Relaxed structures from a DFT study of Ta at the Σ13 (31-40)[0001] symmetric tilt grain boundary in hcp Ru

They can include metastable forms and reference structures, such as a clean host or a free molecule. Learned potentials proposed many of the starting structures, and made any amorphous part.

A periodic cell (Ru143Ta), relaxed in r2SCAN with the first 24 atoms held:
144
Lattice="8.5247 0 0 4.2623 9.7498 0 0 0 23.9904" pbc="T T T"
Ru 3.197 2.252 0.565
Ru 7.459 2.252 0.565
Ru 5.328 8.077 0.669
Ru 9.591 8.077 0.669
Ru 7.459 9.561 0.87
Ru 11.722 9.561 0.87
Ru 5.328 5.434 0.982
Ru 9.591 5.434 0.982
Ru 3.197 6.902 1.822
Ru 7.459 6.902 1.822
Ru 5.328 2.799 1.96
Ru 9.591 2.799 1.96
Ru 5.328 7.674 22.031
Ru 9.591 7.674 22.031
Ru 3.197 2.027 22.169
Ru 7.459 2.027 22.169
Ru 1.066 0.559 23.008
Ru 5.328 0.559 23.008
Ru 3.197 4.686 23.12
Ru 7.459 4.686 23.12
Ru 5.328 3.202 23.321
Ru 9.591 3.202 23.321
Ru 3.197 7.127 23.426
Ru 7.459 7.127 23.426
Ru 3.197 4.312 2.216
Ru 7.459 4.312 2.216
Ru 1.066 0.189 2.48
Ru 5.328 0.189 2.48
Ru 3.198 1.631 3.037
Ru 7.46 1.632 3.039
Ru 5.328 7.282 3.233
Ru 9.591 7.282 3.232
Ru 7.46 8.79 3.573
Ru 11.722 8.79 3.573
Ru 5.329 4.68 3.742
Ru 9.591 4.679 3.742
Ru 3.198 6.145 4.315
Ru 7.46 6.146 4.317
Ru 1.067 2.043 4.527
Ru 5.328 2.043 4.527
Ru 3.198 3.548 4.859
Ru 7.46 3.547 4.856
Ru 5.331 9.181 5.074
Ru 9.59 9.181 5.074
Ru 3.197 0.913 5.618
Ru 7.46 0.914 5.616
Ru 5.327 6.546 5.814
Ru 9.592 6.546 5.814
Ru 7.461 8.051 6.173
Ru 11.723 8.053 6.174
Ru 5.329 3.933 6.37
Ru 9.592 3.934 6.37
Ru 3.198 5.417 6.912
Ru 7.46 5.416 6.908
Ru 1.065 1.304 7.129
Ru 5.332 1.304 7.129
Ru 3.198 2.801 7.461
Ru 7.461 2.806 7.462
Ru 5.327 8.458 7.677
Ru 9.594 8.458 7.677
Ru 3.198 0.168 8.242
Ru 7.461 0.164 8.218
Ru 5.326 5.803 8.403
Ru 9.595 5.803 8.403
Ru 7.461 7.309 8.74
Ru 11.723 7.322 8.754
Ru 5.332 3.213 8.951
Ru 9.589 3.213 8.951
Ru 3.199 4.657 9.497
Ru 7.461 4.663 9.504
Ru 1.072 0.528 9.785
Ru 5.325 0.529 9.785
Ru 7.462 2.04 10.037
Ru 3.199 2.057 10.038
Ru 5.361 7.683 10.163
Ru 9.562 7.684 10.163
Ru 7.461 9.176 11.015
Ru 5.337 5.043 11.127
Ru 9.584 5.042 11.127
Ta 11.723 9.169 11.225
Ru 3.197 6.49 11.324
Ru 7.46 6.53 11.342
Ru 5.336 2.614 11.427
Ru 9.587 2.614 11.427
Ru 5.329 7.491 12.555
Ru 9.592 7.49 12.555
Ru 3.198 1.701 12.662
Ru 7.461 1.719 12.694
Ru 1.087 0.212 12.876
Ru 5.309 0.212 12.876
Ru 3.197 4.331 13.009
Ru 7.459 4.362 12.999
Ru 5.325 2.869 13.823
Ru 9.597 2.869 13.823
Ru 3.199 6.978 13.943
Ru 7.461 6.966 13.965
Ru 5.323 5.459 14.226
Ru 9.597 5.459 14.226
Ru 7.46 9.574 14.496
Ru 11.723 9.579 14.475
Ru 5.326 8.127 15.033
Ru 9.595 8.127 15.033
Ru 3.198 2.469 15.24
Ru 7.46 2.473 15.248
Ru 1.062 0.971 15.579
Ru 5.333 0.972 15.579
Ru 3.197 5.081 15.747
Ru 7.46 5.08 15.744
Ru 5.329 3.606 16.323
Ru 9.591 3.606 16.323
Ru 7.46 7.708 16.527
Ru 11.722 7.708 16.525
Ru 5.328 6.207 16.86
Ru 9.591 6.206 16.86
Ru 3.197 0.568 17.075
Ru 7.459 0.568 17.084
Ru 5.327 8.834 17.62
Ru 9.592 8.834 17.62
Ru 3.198 3.2 17.818
Ru 7.46 3.2 17.822
Ru 1.067 1.693 18.178
Ru 5.327 1.693 18.178
Ru 3.198 5.812 18.372
Ru 7.46 5.81 18.372
Ru 5.329 4.326 18.919
Ru 9.592 4.326 18.919
Ru 7.46 8.438 19.134
Ru 11.723 8.437 19.133
Ru 5.329 6.936 19.462
Ru 9.591 6.936 19.462
Ru 3.197 1.286 19.672
Ru 7.46 1.286 19.671
Ru 5.329 9.565 20.25
Ru 9.591 9.565 20.25
Ru 3.198 3.925 20.418
Ru 7.46 3.926 20.418
Ru 1.066 2.42 20.756
Ru 5.328 2.42 20.756
Ru 3.197 6.517 20.951
Ru 7.46 6.518 20.95
Ru 5.328 5.072 21.512
Ru 9.591 5.072 21.513
Ru 7.46 9.19 21.777
Ru 11.722 9.189 21.776

A periodic cell (Ru143Ta), relaxed in r2SCAN with the first 24 atoms held:
144
Lattice="8.5247 0 0 4.2623 9.7498 0 0 0 23.9904" pbc="T T T"
Ru 3.197 2.252 0.565
Ru 7.459 2.252 0.565
Ru 5.328 8.077 0.669
Ru 9.591 8.077 0.669
Ru 7.459 9.561 0.87
Ru 11.722 9.561 0.87
Ru 5.328 5.434 0.982
Ru 9.591 5.434 0.982
Ru 3.197 6.902 1.822
Ru 7.459 6.902 1.822
Ru 5.328 2.799 1.96
Ru 9.591 2.799 1.96
Ru 5.328 7.674 22.031
Ru 9.591 7.674 22.031
Ru 3.197 2.027 22.169
Ru 7.459 2.027 22.169
Ru 1.066 0.559 23.008
Ru 5.328 0.559 23.008
Ru 3.197 4.686 23.12
Ru 7.459 4.686 23.12
Ru 5.328 3.202 23.321
Ru 9.591 3.202 23.321
Ru 3.197 7.127 23.426
Ru 7.459 7.127 23.426
Ru 3.198 4.312 2.213
Ru 7.459 4.312 2.213
Ru 1.066 0.191 2.478
Ru 5.328 0.19 2.48
Ru 3.198 1.634 3.037
Ru 7.46 1.634 3.037
Ru 5.328 7.282 3.233
Ru 9.591 7.284 3.237
Ru 7.459 8.792 3.575
Ru 11.723 8.792 3.575
Ru 5.329 4.68 3.743
Ru 9.591 4.682 3.737
Ru 3.199 6.147 4.317
Ru 7.459 6.147 4.318
Ru 1.066 2.048 4.524
Ru 5.329 2.049 4.528
Ru 3.196 3.551 4.859
Ru 7.462 3.551 4.859
Ru 5.33 9.188 5.074
Ru 9.592 9.187 5.072
Ru 3.199 0.92 5.614
Ru 7.459 0.92 5.614
Ru 9.592 6.55 5.811
Ru 5.329 6.55 5.813
Ru 7.46 8.056 6.172
Ru 11.724 8.056 6.172
Ru 5.33 3.942 6.374
Ru 9.592 3.944 6.376
Ru 3.199 5.421 6.915
Ru 7.459 5.422 6.915
Ru 1.067 1.303 7.121
Ru 5.33 1.314 7.126
Ru 3.197 2.814 7.463
Ru 7.462 2.814 7.463
Ru 5.329 8.458 7.67
Ru 9.592 8.453 7.668
Ru 3.205 0.175 8.234
Ru 7.454 0.176 8.234
Ru 5.33 5.827 8.416
Ru 9.593 5.821 8.412
Ru 7.464 7.317 8.755
Ru 11.72 7.317 8.755
Ru 9.592 3.21 8.949
Ru 5.33 3.219 8.957
Ru 3.205 4.675 9.531
Ru 7.455 4.675 9.53
Ru 1.067 0.527 9.723
Ru 5.33 0.562 9.762
Ru 3.199 2.05 10.021
Ru 7.461 2.051 10.022
Ru 5.33 7.716 10.167
Ru 9.592 7.719 10.165
Ru 7.47 9.209 11.001
Ru 11.713 9.209 11
Ru 5.332 5.096 11.144
Ta 9.594 5.019 11.239
Ru 3.216 6.586 11.341
Ru 7.445 6.586 11.341
Ru 9.592 2.529 11.416
Ru 5.33 2.612 11.429
Ru 5.331 7.504 12.57
Ru 9.593 7.545 12.572
Ru 3.201 1.667 12.673
Ru 7.458 1.668 12.673
Ru 1.067 0.173 12.902
Ru 5.33 0.219 12.869
Ru 3.239 4.311 12.948
Ru 7.418 4.312 12.948
Ru 5.33 2.837 13.825
Ru 9.593 2.88 13.799
Ru 3.193 6.961 13.962
Ru 7.468 6.961 13.963
Ru 5.329 5.452 14.223
Ru 9.592 5.454 14.217
Ru 7.465 9.561 14.491
Ru 11.72 9.561 14.49
Ru 5.33 8.122 15.042
Ru 9.592 8.11 15.059
Ru 3.193 2.471 15.23
Ru 7.466 2.471 15.23
Ru 1.067 0.969 15.57
Ru 5.329 0.964 15.585
Ru 3.198 5.072 15.746
Ru 7.46 5.072 15.746
Ru 5.329 3.599 16.315
Ru 9.592 3.605 16.32
Ru 7.459 7.702 16.537
Ru 11.725 7.703 16.537
Ru 5.329 6.197 16.863
Ru 9.591 6.204 16.873
Ru 3.196 0.566 17.076
Ru 7.462 0.566 17.076
Ru 5.329 8.832 17.622
Ru 9.591 8.831 17.627
Ru 3.197 3.196 17.816
Ru 7.461 3.195 17.816
Ru 1.067 1.692 18.176
Ru 5.329 1.69 18.176
Ru 3.2 5.804 18.372
Ru 7.459 5.804 18.372
Ru 5.33 4.322 18.916
Ru 9.592 4.321 18.918
Ru 7.46 8.436 19.134
Ru 11.724 8.436 19.134
Ru 5.329 6.933 19.461
Ru 9.591 6.93 19.461
Ru 3.197 1.284 19.671
Ru 7.46 1.284 19.671
Ru 5.329 9.564 20.252
Ru 9.591 9.564 20.251
Ru 3.199 3.923 20.417
Ru 7.46 3.923 20.417
Ru 1.066 2.418 20.756
Ru 5.329 2.418 20.756
Ru 3.197 6.516 20.951
Ru 7.46 6.516 20.951
Ru 5.329 5.071 21.512
Ru 9.591 5.07 21.511
Ru 7.46 9.189 21.778
Ru 11.722 9.19 21.778

A periodic cell (Ru143Ta), relaxed in r2SCAN with the first 24 atoms held:
144
Lattice="8.5247 0 0 4.2623 9.7498 0 0 0 23.9904" pbc="T T T"
Ru 3.197 2.252 0.565
Ru 7.459 2.252 0.565
Ru 5.328 8.077 0.669
Ru 9.591 8.077 0.669
Ru 7.459 9.561 0.87
Ru 11.722 9.561 0.87
Ru 5.328 5.434 0.982
Ru 9.591 5.434 0.982
Ru 3.197 6.902 1.822
Ru 7.459 6.902 1.822
Ru 5.328 2.799 1.96
Ru 9.591 2.799 1.96
Ru 5.328 7.674 22.031
Ru 9.591 7.674 22.031
Ru 3.197 2.027 22.169
Ru 7.459 2.027 22.169
Ru 1.066 0.559 23.008
Ru 5.328 0.559 23.008
Ru 3.197 4.686 23.12
Ru 7.459 4.686 23.12
Ru 5.328 3.202 23.321
Ru 9.591 3.202 23.321
Ru 3.197 7.127 23.426
Ru 7.459 7.127 23.426
Ru 3.197 4.311 2.21
Ru 7.459 4.311 2.212
Ru 1.066 0.19 2.48
Ru 5.328 0.19 2.48
Ru 3.198 1.63 3.035
Ru 7.46 1.633 3.037
Ru 5.329 7.281 3.23
Ru 9.591 7.282 3.23
Ru 7.46 8.79 3.577
Ru 11.723 8.791 3.571
Ru 5.33 4.678 3.742
Ru 9.59 4.678 3.741
Ru 3.198 6.147 4.316
Ru 7.46 6.145 4.319
Ru 1.068 2.042 4.527
Ru 5.327 2.042 4.527
Ru 3.198 3.546 4.862
Ru 7.46 3.545 4.861
Ru 5.329 9.179 5.074
Ru 9.593 9.179 5.074
Ru 3.198 0.91 5.62
Ru 7.46 0.912 5.614
Ru 5.326 6.546 5.817
Ru 9.593 6.547 5.818
Ru 7.461 8.044 6.173
Ru 11.724 8.05 6.178
Ru 5.324 3.939 6.376
Ru 9.598 3.939 6.377
Ru 3.198 5.412 6.889
Ru 7.46 5.413 6.907
Ru 1.068 1.302 7.123
Ru 5.329 1.302 7.124
Ru 7.461 2.807 7.439
Ru 3.199 2.81 7.457
Ru 5.328 8.452 7.675
Ru 9.593 8.452 7.675
Ru 3.198 0.16 8.235
Ru 7.461 0.178 8.242
Ru 5.34 5.812 8.412
Ru 9.582 5.811 8.412
Ru 3.199 7.313 8.766
Ru 7.461 7.326 8.769
Ru 5.372 3.195 8.948
Ru 9.551 3.195 8.948
Ru 7.461 4.672 9.527
Ta 3.199 4.646 9.668
Ru 1.054 0.54 9.77
Ru 5.343 0.54 9.77
Ru 3.198 1.988 10.019
Ru 7.461 2.065 10.056
Ru 5.317 7.698 10.171
Ru 9.606 7.698 10.171
Ru 7.461 9.178 11.007
Ru 11.723 9.21 11.022
Ru 5.39 5.078 11.21
Ru 9.532 5.078 11.209
Ru 7.461 6.579 11.328
Ru 5.28 2.616 11.416
Ru 9.641 2.617 11.417
Ru 3.198 6.587 11.379
Ru 5.345 7.533 12.571
Ru 9.577 7.533 12.571
Ru 3.198 1.679 12.678
Ru 7.46 1.704 12.652
Ru 1.061 0.224 12.862
Ru 5.335 0.223 12.862
Ru 3.197 4.329 12.978
Ru 7.461 4.345 13.038
Ru 5.336 2.862 13.813
Ru 9.586 2.861 13.813
Ru 3.199 6.973 13.973
Ru 7.461 6.972 13.97
Ru 5.329 5.459 14.215
Ru 9.592 5.459 14.215
Ru 7.46 9.573 14.479
Ru 11.723 9.578 14.475
Ru 5.329 8.126 15.05
Ru 9.593 8.126 15.05
Ru 3.198 2.478 15.232
Ru 7.46 2.479 15.229
Ru 1.065 0.974 15.573
Ru 5.33 0.974 15.573
Ru 3.198 5.08 15.746
Ru 7.46 5.085 15.746
Ru 5.327 3.61 16.317
Ru 9.594 3.61 16.317
Ru 7.46 7.707 16.537
Ru 11.723 7.712 16.536
Ru 5.328 6.209 16.866
Ru 9.592 6.209 16.866
Ru 3.197 0.571 17.073
Ru 7.46 0.572 17.074
Ru 5.329 8.836 17.623
Ru 9.591 8.836 17.623
Ru 3.198 3.2 17.817
Ru 7.46 3.201 17.815
Ru 1.066 1.696 18.173
Ru 5.329 1.696 18.173
Ru 3.198 5.81 18.372
Ru 7.46 5.81 18.374
Ru 5.33 4.325 18.918
Ru 9.592 4.325 18.918
Ru 7.461 8.44 19.134
Ru 11.723 8.44 19.134
Ru 5.329 6.937 19.462
Ru 9.591 6.937 19.462
Ru 3.198 1.288 19.669
Ru 7.46 1.289 19.669
Ru 5.329 9.568 20.253
Ru 9.591 9.568 20.253
Ru 3.198 3.925 20.417
Ru 7.461 3.925 20.417
Ru 1.066 2.421 20.756
Ru 5.329 2.421 20.756
Ru 3.197 6.519 20.951
Ru 7.46 6.519 20.952
Ru 5.328 5.072 21.512
Ru 9.591 5.072 21.512
Ru 7.46 9.19 21.78
Ru 11.722 9.19 21.779

A periodic cell (Ru143Ta), relaxed in r2SCAN with the first 24 atoms held:
144
Lattice="8.5247 0 0 4.2623 9.7498 0 0 0 23.9904" pbc="T T T"
Ru 3.197 2.252 0.565
Ru 7.459 2.252 0.565
Ru 5.328 8.077 0.669
Ru 9.591 8.077 0.669
Ru 7.459 9.561 0.87
Ru 11.722 9.561 0.87
Ru 5.328 5.434 0.982
Ru 9.591 5.434 0.982
Ru 3.197 6.902 1.822
Ru 7.459 6.902 1.822
Ru 5.328 2.799 1.96
Ru 9.591 2.799 1.96
Ru 5.328 7.674 22.031
Ru 9.591 7.674 22.031
Ru 3.197 2.027 22.169
Ru 7.459 2.027 22.169
Ru 1.066 0.559 23.008
Ru 5.328 0.559 23.008
Ru 3.197 4.686 23.12
Ru 7.459 4.686 23.12
Ru 5.328 3.202 23.321
Ru 9.591 3.202 23.321
Ru 3.197 7.127 23.426
Ru 7.459 7.127 23.426
Ru 3.198 4.312 2.216
Ru 7.458 4.312 2.216
Ru 1.066 0.192 2.474
Ru 5.328 0.191 2.479
Ru 3.198 1.636 3.037
Ru 7.46 1.636 3.037
Ru 5.328 7.288 3.231
Ru 9.591 7.289 3.234
Ru 7.459 8.794 3.576
Ru 11.723 8.794 3.576
Ru 5.329 4.685 3.74
Ru 9.591 4.687 3.736
Ru 3.198 6.152 4.315
Ru 7.46 6.152 4.315
Ru 1.067 2.049 4.525
Ru 5.329 2.05 4.527
Ru 3.198 3.554 4.857
Ru 7.459 3.554 4.857
Ru 5.329 9.191 5.078
Ru 9.592 9.189 5.077
Ru 3.198 0.923 5.62
Ru 7.46 0.923 5.62
Ru 5.329 6.554 5.81
Ru 9.591 6.558 5.809
Ru 7.459 8.062 6.175
Ru 11.725 8.062 6.175
Ru 5.33 3.941 6.37
Ru 9.592 3.942 6.369
Ru 3.197 5.431 6.907
Ru 7.461 5.431 6.907
Ru 1.067 1.33 7.118
Ru 5.329 1.329 7.128
Ru 3.195 2.812 7.466
Ru 7.463 2.812 7.466
Ru 5.33 8.462 7.669
Ru 9.592 8.454 7.674
Ru 3.217 0.19 8.241
Ru 7.442 0.19 8.24
Ru 5.33 5.817 8.389
Ru 9.592 5.83 8.404
Ru 7.456 7.33 8.755
Ru 11.728 7.33 8.755
Ru 5.33 3.233 8.94
Ru 9.592 3.248 8.937
Ru 3.2 4.69 9.495
Ru 7.459 4.69 9.495
Ru 5.33 0.563 9.794
Ta 1.067 0.512 9.882
Ru 3.217 2.099 10.058
Ru 7.443 2.1 10.057
Ru 5.33 7.661 10.174
Ru 9.593 7.701 10.164
Ru 5.33 5.042 11.126
Ru 9.592 5.077 11.092
Ru 7.502 9.164 11.062
Ru 11.683 9.165 11.062
Ru 3.2 6.528 11.331
Ru 7.458 6.528 11.33
Ru 5.33 2.624 11.445
Ru 9.592 2.664 11.459
Ru 5.33 7.489 12.564
Ru 9.592 7.493 12.558
Ru 3.193 1.677 12.67
Ru 7.466 1.677 12.67
Ru 1.067 0.179 12.897
Ru 5.33 0.2 12.891
Ru 3.189 4.319 12.987
Ru 7.469 4.319 12.988
Ru 9.592 2.841 13.84
Ru 5.33 2.85 13.829
Ru 3.197 6.951 13.958
Ru 7.463 6.951 13.958
Ru 5.329 5.441 14.219
Ru 9.591 5.438 14.222
Ru 7.46 9.557 14.482
Ru 11.723 9.557 14.482
Ru 5.33 8.108 15.046
Ru 9.592 8.111 15.038
Ru 3.2 2.459 15.242
Ru 7.459 2.459 15.242
Ru 1.067 0.952 15.583
Ru 5.329 0.955 15.58
Ru 3.198 5.063 15.743
Ru 7.46 5.063 15.744
Ru 5.329 3.595 16.326
Ru 9.591 3.596 16.327
Ru 7.461 7.695 16.531
Ru 11.722 7.695 16.531
Ru 5.328 6.192 16.861
Ru 9.591 6.193 16.86
Ru 3.198 0.556 17.079
Ru 7.459 0.556 17.079
Ru 5.329 8.823 17.623
Ru 9.591 8.823 17.622
Ru 3.198 3.19 17.82
Ru 7.46 3.19 17.82
Ru 1.067 1.682 18.178
Ru 5.329 1.684 18.178
Ru 3.198 5.801 18.373
Ru 7.46 5.801 18.373
Ru 5.33 4.318 18.919
Ru 9.592 4.318 18.919
Ru 7.46 8.43 19.134
Ru 11.723 8.431 19.133
Ru 5.329 6.928 19.463
Ru 9.591 6.929 19.462
Ru 3.198 1.279 19.673
Ru 7.46 1.279 19.673
Ru 9.591 9.561 20.249
Ru 5.329 9.561 20.25
Ru 3.198 3.921 20.418
Ru 7.46 3.921 20.418
Ru 1.066 2.415 20.758
Ru 5.328 2.414 20.758
Ru 3.197 6.513 20.952
Ru 7.46 6.513 20.952
Ru 5.328 5.069 21.512
Ru 9.591 5.069 21.513
Ru 7.46 9.189 21.777
Ru 11.722 9.189 21.777

A periodic cell (Ru143Ta), relaxed in r2SCAN with the first 24 atoms held:
144
Lattice="8.5247 0 0 4.2623 9.7498 0 0 0 23.9904" pbc="T T T"
Ru 3.197 2.252 0.565
Ru 7.459 2.252 0.565
Ru 5.328 8.077 0.669
Ru 9.591 8.077 0.669
Ru 7.459 9.561 0.87
Ru 11.722 9.561 0.87
Ru 5.328 5.434 0.982
Ru 9.591 5.434 0.982
Ru 3.197 6.902 1.822
Ru 7.459 6.902 1.822
Ru 5.328 2.799 1.96
Ru 9.591 2.799 1.96
Ru 5.328 7.674 22.031
Ru 9.591 7.674 22.031
Ru 3.197 2.027 22.169
Ru 7.459 2.027 22.169
Ru 1.066 0.559 23.008
Ru 5.328 0.559 23.008
Ru 3.197 4.686 23.12
Ru 7.459 4.686 23.12
Ru 5.328 3.202 23.321
Ru 9.591 3.202 23.321
Ru 3.197 7.127 23.426
Ru 7.459 7.127 23.426
Ru 3.197 4.313 2.216
Ru 7.46 4.313 2.214
Ru 1.065 0.19 2.477
Ru 5.329 0.19 2.477
Ru 3.198 1.633 3.039
Ru 7.46 1.634 3.039
Ru 5.329 7.285 3.232
Ru 9.59 7.285 3.232
Ru 7.46 8.792 3.568
Ru 11.722 8.791 3.579
Ru 5.329 4.682 3.74
Ru 9.591 4.682 3.74
Ru 3.198 6.149 4.313
Ru 7.46 6.15 4.314
Ru 1.066 2.05 4.528
Ru 5.329 2.05 4.529
Ru 3.198 3.551 4.853
Ru 7.46 3.551 4.855
Ru 5.332 9.191 5.071
Ru 9.589 9.191 5.071
Ru 3.197 0.923 5.622
Ru 7.46 0.921 5.617
Ru 5.326 6.554 5.812
Ru 9.594 6.553 5.812
Ru 7.46 8.058 6.164
Ru 11.723 8.063 6.169
Ru 5.328 3.942 6.367
Ru 9.593 3.942 6.367
Ru 3.198 5.43 6.912
Ru 7.46 5.426 6.907
Ru 1.064 1.304 7.131
Ru 5.332 1.304 7.131
Ru 3.198 2.808 7.461
Ru 7.461 2.817 7.457
Ru 5.325 8.462 7.662
Ru 9.595 8.462 7.662
Ru 3.198 0.175 8.243
Ru 7.46 0.176 8.253
Ru 5.325 5.822 8.418
Ru 9.596 5.821 8.418
Ru 7.461 7.317 8.722
Ru 11.723 7.326 8.761
Ru 5.336 3.227 8.95
Ru 9.586 3.227 8.949
Ru 3.198 4.651 9.468
Ru 7.461 4.677 9.473
Ru 1.063 0.549 9.773
Ru 5.333 0.55 9.773
Ru 3.199 2.047 10.026
Ru 7.461 2.069 10.033
Ru 5.373 7.729 10.161
Ru 9.549 7.729 10.16
Ru 5.378 5.026 11.107
Ru 9.545 5.026 11.106
Ru 7.46 9.207 11.056
Ru 11.722 9.247 11.067
Ru 7.461 6.557 11.315
Ru 5.304 2.604 11.43
Ru 9.617 2.604 11.43
Ta 3.198 6.487 11.36
Ru 5.388 7.52 12.565
Ru 9.536 7.519 12.565
Ru 3.198 1.665 12.68
Ru 7.461 1.705 12.668
Ru 1.056 0.208 12.886
Ru 5.34 0.208 12.886
Ru 3.198 4.285 13.008
Ru 7.461 4.34 13.017
Ru 5.338 2.851 13.823
Ru 9.583 2.851 13.824
Ru 3.199 6.97 13.961
Ru 7.461 6.952 13.981
Ru 5.327 5.45 14.212
Ru 9.594 5.45 14.213
Ru 7.46 9.559 14.487
Ru 11.723 9.577 14.484
Ru 5.322 8.117 15.048
Ru 9.599 8.117 15.048
Ru 3.198 2.457 15.245
Ru 7.46 2.464 15.244
Ru 1.066 0.959 15.581
Ru 5.329 0.959 15.58
Ru 3.198 5.067 15.742
Ru 7.46 5.07 15.75
Ru 5.329 3.6 16.324
Ru 9.591 3.601 16.324
Ru 7.46 7.699 16.537
Ru 11.723 7.706 16.54
Ru 5.325 6.198 16.862
Ru 9.595 6.197 16.862
Ru 3.197 0.562 17.077
Ru 7.459 0.564 17.081
Ru 5.333 8.83 17.627
Ru 9.587 8.831 17.627
Ru 3.198 3.195 17.821
Ru 7.46 3.194 17.821
Ru 1.066 1.69 18.178
Ru 5.329 1.69 18.177
Ru 3.198 5.803 18.375
Ru 7.46 5.804 18.374
Ru 5.329 4.321 18.92
Ru 9.592 4.321 18.92
Ru 7.46 8.432 19.139
Ru 11.723 8.433 19.13
Ru 5.329 6.931 19.463
Ru 9.59 6.931 19.463
Ru 3.197 1.281 19.672
Ru 7.46 1.282 19.673
Ru 5.328 9.562 20.251
Ru 9.592 9.562 20.251
Ru 3.198 3.922 20.418
Ru 7.46 3.922 20.419
Ru 1.066 2.417 20.757
Ru 5.329 2.417 20.757
Ru 3.197 6.516 20.951
Ru 7.459 6.515 20.953
Ru 5.328 5.07 21.512
Ru 9.591 5.07 21.512
Ru 7.46 9.19 21.779
Ru 11.722 9.19 21.782

A periodic cell (Ru143Ta), relaxed in r2SCAN with the first 24 atoms held:
144
Lattice="8.5247 0 0 4.2623 9.7498 0 0 0 23.9904" pbc="T T T"
Ru 3.197 2.252 0.565
Ru 7.459 2.252 0.565
Ru 5.328 8.077 0.669
Ru 9.591 8.077 0.669
Ru 7.459 9.561 0.87
Ru 11.722 9.561 0.87
Ru 5.328 5.434 0.982
Ru 9.591 5.434 0.982
Ru 3.197 6.902 1.822
Ru 7.459 6.902 1.822
Ru 5.328 2.799 1.96
Ru 9.591 2.799 1.96
Ru 5.328 7.674 22.031
Ru 9.591 7.674 22.031
Ru 3.197 2.027 22.169
Ru 7.459 2.027 22.169
Ru 1.066 0.559 23.008
Ru 5.328 0.559 23.008
Ru 3.197 4.686 23.12
Ru 7.459 4.686 23.12
Ru 5.328 3.202 23.321
Ru 9.591 3.202 23.321
Ru 3.197 7.127 23.426
Ru 7.459 7.127 23.426
Ru 3.197 4.313 2.218
Ru 7.46 4.313 2.218
Ru 1.067 0.191 2.479
Ru 5.329 0.194 2.474
Ru 3.198 1.633 3.038
Ru 7.461 1.633 3.038
Ru 5.328 7.284 3.234
Ru 9.591 7.282 3.229
Ru 7.461 8.793 3.574
Ru 11.722 8.793 3.574
Ru 5.329 4.678 3.748
Ru 9.591 4.681 3.745
Ru 3.2 6.15 4.322
Ru 7.458 6.15 4.322
Ru 1.066 2.045 4.527
Ru 5.329 2.047 4.526
Ru 3.195 3.548 4.86
Ru 7.462 3.548 4.86
Ru 5.33 9.18 5.075
Ru 9.592 9.182 5.074
Ru 3.199 0.92 5.622
Ru 7.459 0.92 5.622
Ru 5.329 6.571 5.82
Ru 9.592 6.572 5.805
Ru 7.464 8.055 6.179
Ru 11.72 8.055 6.179
Ru 5.33 3.924 6.375
Ru 9.593 3.931 6.369
Ru 3.225 5.423 6.905
Ru 7.433 5.423 6.905
Ru 1.068 1.313 7.126
Ru 5.33 1.322 7.132
Ru 3.195 2.823 7.47
Ru 7.464 2.823 7.47
Ru 5.33 8.472 7.658
Ru 9.592 8.486 7.66
Ru 3.2 0.185 8.248
Ru 7.46 0.185 8.248
Ru 5.33 5.818 8.427
Ta 9.592 5.791 8.461
Ru 3.223 7.348 8.777
Ru 7.437 7.348 8.776
Ru 5.329 3.21 8.947
Ru 9.591 3.173 8.956
Ru 3.226 4.653 9.565
Ru 7.434 4.654 9.563
Ru 1.068 0.543 9.784
Ru 5.33 0.553 9.78
Ru 3.203 2.046 10.04
Ru 7.458 2.048 10.041
Ru 5.331 7.71 10.19
Ru 9.594 7.737 10.201
Ru 7.447 9.193 11.044
Ru 11.738 9.194 11.044
Ru 5.33 5.093 11.197
Ru 9.592 5.073 11.197
Ru 3.195 6.553 11.336
Ru 7.463 6.552 11.335
Ru 5.33 2.633 11.429
Ru 9.594 2.617 11.433
Ru 5.33 7.513 12.574
Ru 9.591 7.506 12.581
Ru 3.199 1.686 12.671
Ru 7.461 1.687 12.67
Ru 1.068 0.212 12.874
Ru 5.33 0.208 12.863
Ru 3.204 4.327 12.989
Ru 7.453 4.328 12.989
Ru 5.33 2.85 13.822
Ru 9.592 2.857 13.823
Ru 3.2 6.961 13.965
Ru 7.46 6.96 13.965
Ru 5.329 5.446 14.219
Ru 9.591 5.445 14.217
Ru 7.462 9.565 14.477
Ru 11.721 9.565 14.477
Ru 5.33 8.119 15.047
Ru 9.592 8.119 15.05
Ru 3.199 2.468 15.236
Ru 7.46 2.468 15.237
Ru 1.066 0.962 15.575
Ru 5.329 0.962 15.576
Ru 3.198 5.071 15.746
Ru 7.46 5.071 15.746
Ru 5.329 3.602 16.32
Ru 9.591 3.602 16.321
Ru 7.46 7.702 16.534
Ru 11.723 7.702 16.534
Ru 5.328 6.201 16.863
Ru 9.591 6.201 16.863
Ru 3.197 0.563 17.076
Ru 7.46 0.563 17.076
Ru 5.329 8.83 17.623
Ru 9.591 8.829 17.623
Ru 3.198 3.195 17.817
Ru 7.46 3.195 17.817
Ru 1.066 1.689 18.176
Ru 5.329 1.689 18.175
Ru 3.198 5.805 18.372
Ru 7.46 5.805 18.373
Ru 5.33 4.321 18.918
Ru 9.592 4.321 18.918
Ru 7.46 8.435 19.134
Ru 11.723 8.435 19.134
Ru 5.329 6.932 19.463
Ru 9.591 6.932 19.464
Ru 3.198 1.283 19.671
Ru 7.46 1.283 19.671
Ru 5.329 9.564 20.25
Ru 9.591 9.564 20.25
Ru 3.198 3.923 20.417
Ru 7.46 3.923 20.417
Ru 1.066 2.417 20.756
Ru 5.328 2.417 20.756
Ru 3.197 6.515 20.952
Ru 7.459 6.515 20.952
Ru 5.328 5.07 21.512
Ru 9.591 5.07 21.512
Ru 7.46 9.19 21.778
Ru 11.722 9.19 21.777
